Relaxed point defects in BC9O2F6 (P21/c)

Each is one defect in a periodic cell, named by the atoms that it adds and removes. Nearby atoms may have rearranged, and its site needn't be the most stable one. Unless it was free, the lattice is the bulk crystal's, which may come from another functional.

One interstitial H atom (B8C72F48HO16, charge +1), loosely relaxed in HSE06:
145
Lattice="-5.5082 0 9.6876 -6.3616 0 -9.5873 0 -13.6601 0" pbc="T T T"
F -6.374 -4.769 -8.597
C -5.759 -7.949 -8.447
B -6.047 -11.939 -8.148
F -5.475 -10.78 -7.681
O -5.366 -13.094 -7.522
F -6.141 -2.432 -7.313
C -6.06 -7.675 -7.112
C -7.321 -2.013 -6.889
C -7.278 -8.176 -6.572
F -8.034 -5.244 -6.468
C -5.234 -6.834 -6.312
C -7.625 -2.266 -5.566
F -4.907 -0.716 -5.357
C -7.587 -7.954 -5.179
C -5.592 -6.554 -4.969
C -8.831 -1.836 -5.05
F -5.508 -10.715 -4.777
F -6.771 -2.928 -4.804
O -8.63 -8.501 -4.676
O -3.651 -5.271 -4.72
C -3.458 -11.824 -4.532
C -6.753 -7.139 -4.399
F -7.383 -12.918 -4.31
C -4.796 -5.773 -4.172
H -3.132 -4.725 -4.086
C -4.658 -11.38 -4.014
F -3.242 -2.14 -3.91
F -9.142 -2.081 -3.792
C -8.515 -12.535 -3.73
C -2.577 -12.532 -3.736
B -2.88 -8.518 -3.279
B -8.865 -8.545 -3.187
F -4.227 -8.426 -3.051
C -7.126 -6.867 -3.081
F -2.327 -9.657 -2.771
C -5.09 -5.508 -2.816
C -4.963 -11.629 -2.69
F -8.296 -9.687 -2.708
O -2.207 -7.337 -2.673
O -8.194 -7.373 -2.563
F -3.049 -4.356 -2.477
C -8.812 -12.824 -2.403
C -2.876 -12.823 -2.409
F -8.895 -4.375 -2.433
F -6.139 -11.198 -2.269
C -6.301 -6.009 -2.272
O -6.918 -0.544 -2.138
C -10.074 -4.792 -2.017
C -4.224 -4.794 -1.992
C -10.022 -12.322 -1.854
C -4.089 -12.325 -1.862
F -6.788 -2.86 -1.937
F -4.883 -1.63 -1.77
F -10.841 -1.665 -1.681
C -7.97 -0.017 -1.604
C -2.039 -0.023 -1.611
B -6.224 -1.687 -1.495
F -5.901 -8.893 -0.919
C -6.59 -5.707 -0.946
C -10.382 -4.546 -0.692
C -4.505 -4.53 -0.677
C -4.383 -12.55 -0.47
C -10.312 -12.536 -0.46
F -1.733 -6.069 -0.498
F -7.713 -6.1 -0.36
C -8.311 -0.272 -0.272
C -2.391 -0.295 -0.288
C -11.584 -4.988 -0.176
C -5.708 -4.989 -0.159
O -5.435 -12.007 0.048
O -0.506 -1.664 -0.047
O -6.405 -1.61 -0.019
O -11.36 -11.991 0.06
F -8.261 -9.761 0.102
F -2.325 -9.736 0.08
F -9.528 -3.899 0.08
F -3.66 -3.857 0.07
C -3.538 -13.356 0.296
C -9.46 -13.335 0.309
C -6.201 -8.673 0.345
C -0.277 -8.645 0.33
C -7.459 -1.063 0.495
C -1.548 -1.106 0.475
F -4.19 -7.572 0.554
F -10.14 -7.551 0.675
C -1.477 -9.09 0.843
C -7.402 -9.116 0.863
C -5.315 -7.969 1.141
F -6.008 -4.758 1.099
B -5.623 -11.955 1.526
C -9.81 -13.599 1.631
C -3.891 -13.634 1.618
F -1.027 -11.995 1.697
F -6.965 -12 1.79
C -7.75 -1.28 1.891
C -1.838 -1.323 1.87
F -5.036 -10.805 1.992
O -4.953 -13.121 2.151
C -7.699 -8.87 2.191
C -1.788 -8.854 2.18
F -5.701 -2.416 2.298
C -8.966 -0.788 2.434
C -3.053 -0.832 2.417
C -5.606 -7.684 2.47
F -8.879 -9.282 2.613
F -2.964 -9.277 2.583
O -3.7 -6.324 2.741
C -6.876 -1.983 2.716
O -9.671 -6.326 2.855
F -3.579 -4.011 2.867
C -6.819 -8.181 3.02
F -9.641 -4.004 3.01
F -7.675 -5.161 3.139
C -4.765 -6.83 3.271
B -9.002 -5.137 3.328
B -3.018 -5.157 3.362
C -3.353 -1.131 3.742
F -2.73 -11.601 3.8
C -9.279 -1.09 3.755
F -8.661 -11.593 3.894
C -7.204 -2.256 4.028
F -4.49 -0.756 4.321
C -7.115 -7.955 4.411
C -8.41 -1.821 4.537
C -5.121 -6.544 4.591
F -5.086 -10.714 4.824
O -3.225 -5.194 4.839
F -6.393 -2.977 4.789
O -8.17 -8.49 4.928
C -3.037 -11.83 5.061
C -6.273 -7.136 5.174
F -6.954 -12.92 5.371
C -4.281 -5.729 5.354
C -4.235 -11.381 5.58
C -6.634 -6.848 6.49
F -3.846 -8.467 6.615
C -4.586 -5.491 6.743
C -4.534 -11.621 6.908
F -5.697 -11.171 7.338
C -5.802 -5.985 7.287
O -6.49 -0.542 7.541
F -6.411 -2.859 7.684
B -5.822 -1.708 8.164
C -6.105 -5.688 8.612
F -5.474 -8.866 8.76

One interstitial H atom (B8C72F48HO16, atomic moments summing to 0.6 μB), loosely relaxed in HSE06:
145
Lattice="-5.5082 0 9.6876 -6.3616 0 -9.5873 0 -13.6601 0" pbc="T T T"
F -6.512 -4.749 -8.686
C -5.8 -7.886 -8.562
B -6.056 -11.946 -8.023
F -7.398 -12.014 -7.762
F -5.483 -10.795 -7.544
O -5.376 -13.113 -7.406
F -6.097 -2.468 -7.29
C -6.084 -7.636 -7.225
C -7.267 -2.05 -6.844
C -7.28 -8.168 -6.677
F -8.003 -5.126 -6.464
C -5.243 -6.792 -6.417
C -7.548 -2.307 -5.515
C -7.582 -7.939 -5.288
F -4.896 -0.726 -5.237
C -5.592 -6.531 -5.092
C -8.744 -1.877 -4.977
O -8.642 -8.475 -4.778
O -3.694 -5.185 -4.831
F -6.68 -2.963 -4.77
F -5.633 -10.742 -4.615
C -6.743 -7.131 -4.518
C -3.561 -11.813 -4.408
C -4.75 -5.728 -4.321
F -7.439 -12.936 -4.213
C -4.763 -11.396 -3.871
F -3.182 -2.047 -3.77
F -9.033 -2.109 -3.713
C -8.565 -12.545 -3.625
C -2.657 -12.514 -3.633
B -2.869 -8.526 -3.447
B -8.823 -8.539 -3.299
F -4.218 -8.476 -3.241
C -7.101 -6.855 -3.197
F -2.296 -9.668 -2.95
F -8.213 -9.684 -2.85
C -5.05 -5.505 -2.929
O -2.222 -7.355 -2.81
O -8.167 -7.365 -2.675
C -5.044 -11.667 -2.546
F -3.005 -4.373 -2.516
C -6.265 -6.005 -2.388
F -8.922 -4.394 -2.425
C -8.85 -12.832 -2.296
C -2.929 -12.823 -2.305
F -6.225 -11.273 -2.101
C -4.179 -4.81 -2.098
C -10.116 -4.805 -2.041
O -6.951 -0.544 -2.042
F -6.82 -2.857 -1.911
C -4.145 -12.355 -1.738
C -10.055 -12.326 -1.739
F -10.849 -1.614 -1.672
F -4.92 -1.625 -1.675
C -8.009 -0.032 -1.503
C -2.065 -0.014 -1.528
B -6.262 -1.705 -1.424
C -6.565 -5.722 -1.059
F -5.566 -8.932 -1.008
C -4.485 -4.568 -0.772
C -10.459 -4.548 -0.729
F -1.8 -6.102 -0.611
F -7.696 -6.107 -0.482
C -4.418 -12.61 -0.348
C -10.336 -12.546 -0.343
C -5.684 -5.019 -0.26
F -8.244 -8.906 -0.16
C -8.354 -0.31 -0.18
C -2.393 -0.31 -0.205
F -2.304 -9.805 -0.005
F -3.638 -3.906 -0.007
O -0.474 -1.633 0.001
F -9.628 -3.892 0.057
O -6.465 -1.671 0.053
O -5.484 -12.112 0.193
O -11.374 -11.988 0.186
C -5.938 -8.679 0.235
C -0.295 -8.624 0.232
C -9.493 -13.364 0.413
C -3.545 -13.4 0.399
F -4.014 -7.483 0.509
F -10.226 -7.405 0.531
C -1.525 -1.112 0.541
H -7.152 -10.376 0.597
C -7.511 -1.127 0.579
C -7.205 -9.287 0.67
C -1.469 -9.122 0.756
C -5.155 -7.935 1.032
F -5.993 -4.792 1.002
C -9.834 -13.637 1.739
B -5.646 -12.066 1.675
C -3.866 -0.029 1.727
C -1.797 -1.355 1.935
F -6.986 -12.171 1.959
C -7.795 -1.353 1.972
F -5.126 -10.876 2.123
C -7.528 -8.913 2.07
C -1.774 -8.889 2.083
O -4.92 -13.191 2.288
F -8.703 -9.362 2.44
C -5.501 -7.641 2.381
F -5.749 -2.493 2.36
F -2.933 -9.361 2.504
C -3.007 -0.877 2.504
C -8.997 -0.842 2.53
O -9.682 -6.286 2.746
O -3.612 -6.282 2.71
C -6.915 -2.051 2.793
C -6.726 -8.181 2.901
F -9.511 -3.976 2.898
F -3.586 -3.964 2.862
F -7.638 -5.247 3.147
C -4.71 -6.797 3.192
B -2.994 -5.108 3.342
B -8.983 -5.144 3.382
C -3.284 -1.18 3.831
F -2.79 -11.608 3.91
C -9.281 -1.123 3.861
F -8.781 -11.554 4.019
C -7.204 -2.286 4.124
C -7.076 -7.941 4.283
F -4.413 -0.814 4.43
C -5.098 -6.527 4.514
C -8.395 -1.829 4.652
O -8.137 -8.486 4.766
O -3.22 -5.159 4.82
F -5.138 -10.728 4.942
F -6.35 -2.95 4.879
C -6.258 -7.124 5.068
C -3.089 -11.839 5.173
C -4.281 -5.714 5.309
F -7.037 -12.877 5.454
C -4.284 -11.39 5.699
C -6.652 -6.843 6.38
F -3.802 -8.508 6.557
C -4.61 -5.494 6.692
C -4.576 -11.63 7.028
C -5.839 -5.989 7.202
F -5.744 -11.199 7.464
O -6.51 -0.502 7.606
F -6.417 -2.816 7.738
B -5.822 -1.673 8.204
C -6.17 -5.699 8.521
F -5.506 -8.822 8.65
C -5.316 -4.985 9.338

One interstitial H atom (B8C72F48HO16, charge -1), relaxed in HSE06:
145
Lattice="-5.5082 0 9.6876 -6.3616 0 -9.5873 0 -13.6601 0" pbc="T T T"
F -6.537 -4.747 -8.68
C -5.797 -7.86 -8.564
B -6.064 -11.947 -8.022
F -5.505 -10.8 -7.529
O -5.379 -13.116 -7.41
F -6.09 -2.468 -7.297
C -6.09 -7.614 -7.228
C -7.263 -2.067 -6.849
C -7.286 -8.151 -6.684
F -7.975 -5.079 -6.454
C -5.252 -6.772 -6.415
C -7.538 -2.328 -5.519
C -7.591 -7.935 -5.294
F -4.895 -0.718 -5.24
C -5.6 -6.53 -5.086
C -8.734 -1.902 -4.978
O -8.644 -8.484 -4.786
O -3.706 -5.18 -4.815
F -6.659 -2.969 -4.776
F -5.643 -10.75 -4.598
C -6.749 -7.137 -4.516
C -3.565 -11.804 -4.391
C -4.758 -5.735 -4.307
F -7.442 -12.942 -4.217
C -4.767 -11.392 -3.851
F -3.181 -2.037 -3.773
F -9.014 -2.123 -3.712
C -8.567 -12.547 -3.626
C -2.659 -12.5 -3.616
B -2.857 -8.508 -3.478
B -8.812 -8.566 -3.308
F -4.215 -8.501 -3.278
C -7.108 -6.876 -3.192
F -2.279 -9.668 -2.996
F -8.174 -9.713 -2.887
C -5.058 -5.526 -2.915
O -2.242 -7.347 -2.832
O -8.17 -7.395 -2.673
C -5.049 -11.669 -2.527
F -3.025 -4.368 -2.498
C -6.274 -6.029 -2.378
F -8.923 -4.394 -2.402
C -8.848 -12.828 -2.296
C -2.927 -12.811 -2.289
F -6.234 -11.295 -2.086
C -4.193 -4.825 -2.08
C -10.128 -4.811 -2.033
O -6.95 -0.538 -2.044
F -6.808 -2.849 -1.923
C -4.146 -12.355 -1.721
C -10.049 -12.316 -1.737
F -10.841 -1.591 -1.678
F -4.916 -1.609 -1.677
C -8.008 -0.028 -1.504
C -2.059 0.001 -1.516
B -6.258 -1.701 -1.428
C -6.584 -5.742 -1.053
F -5.523 -8.979 -1.002
C -4.508 -4.583 -0.758
C -10.481 -4.559 -0.731
F -1.823 -6.11 -0.62
F -7.723 -6.109 -0.487
C -4.425 -12.627 -0.335
C -10.332 -12.537 -0.342
C -5.711 -5.03 -0.252
F -8.246 -8.874 -0.175
C -8.353 -0.307 -0.182
C -2.39 -0.312 -0.198
F -2.284 -9.797 -0.02
F -3.673 -3.903 0.007
O -6.465 -1.672 0.049
O -0.464 -1.627 -0.001
F -9.655 -3.898 0.069
O -5.501 -12.152 0.203
O -11.37 -11.98 0.187
C -5.926 -8.678 0.241
C -0.288 -8.598 0.225
C -9.491 -13.36 0.411
C -3.547 -13.418 0.406
F -4.003 -7.477 0.486
F -10.219 -7.383 0.538
C -1.52 -1.119 0.541
H -7.182 -10.368 0.56
C -7.512 -1.129 0.573
C -7.189 -9.28 0.664
C -1.461 -9.101 0.746
C -5.152 -7.917 1.021
F -6.04 -4.774 0.998
C -9.835 -13.636 1.735
B -5.656 -12.103 1.688
C -3.874 -0.066 1.728
F -1.044 -12.034 1.816
C -1.796 -1.376 1.931
F -6.991 -12.206 1.984
C -7.8 -1.358 1.965
F -5.103 -10.942 2.144
C -7.497 -8.893 2.057
C -1.773 -8.876 2.072
O -4.939 -13.251 2.287
F -8.67 -9.383 2.443
C -5.477 -7.588 2.371
F -5.756 -2.498 2.355
F -2.921 -9.372 2.492
C -3.007 -0.908 2.502
C -9 -0.843 2.524
O -3.557 -6.281 2.724
O -9.698 -6.252 2.751
C -6.92 -2.056 2.787
C -6.715 -8.143 2.876
F -3.581 -3.954 2.883
F -9.558 -3.943 2.94
F -7.665 -5.182 3.149
C -4.694 -6.785 3.167
B -9.007 -5.117 3.399
B -2.977 -5.11 3.377
C -3.278 -1.211 3.83
F -2.792 -11.619 3.907
C -9.28 -1.119 3.856
F -8.791 -11.552 4.035
C -7.207 -2.284 4.12
C -7.062 -7.911 4.257
F -4.404 -0.845 4.435
C -5.074 -6.507 4.519
C -8.396 -1.823 4.648
O -8.127 -8.457 4.74
O -3.169 -5.164 4.834
F -5.137 -10.732 4.941
F -6.353 -2.941 4.877
C -6.245 -7.1 5.059
C -3.091 -11.842 5.17
C -4.271 -5.719 5.307
F -7.039 -12.862 5.466
C -4.282 -11.387 5.697
C -6.65 -6.834 6.368
F -3.784 -8.582 6.568
C -4.615 -5.497 6.682
C -4.569 -11.621 7.029
C -5.845 -5.994 7.195
F -5.735 -11.185 7.466
O -6.497 -0.471 7.617
F -6.418 -2.783 7.72
B -5.813 -1.656 8.201
C -6.184 -5.704 8.522
F -5.492 -8.803 8.646
C -5.343 -4.995 9.338
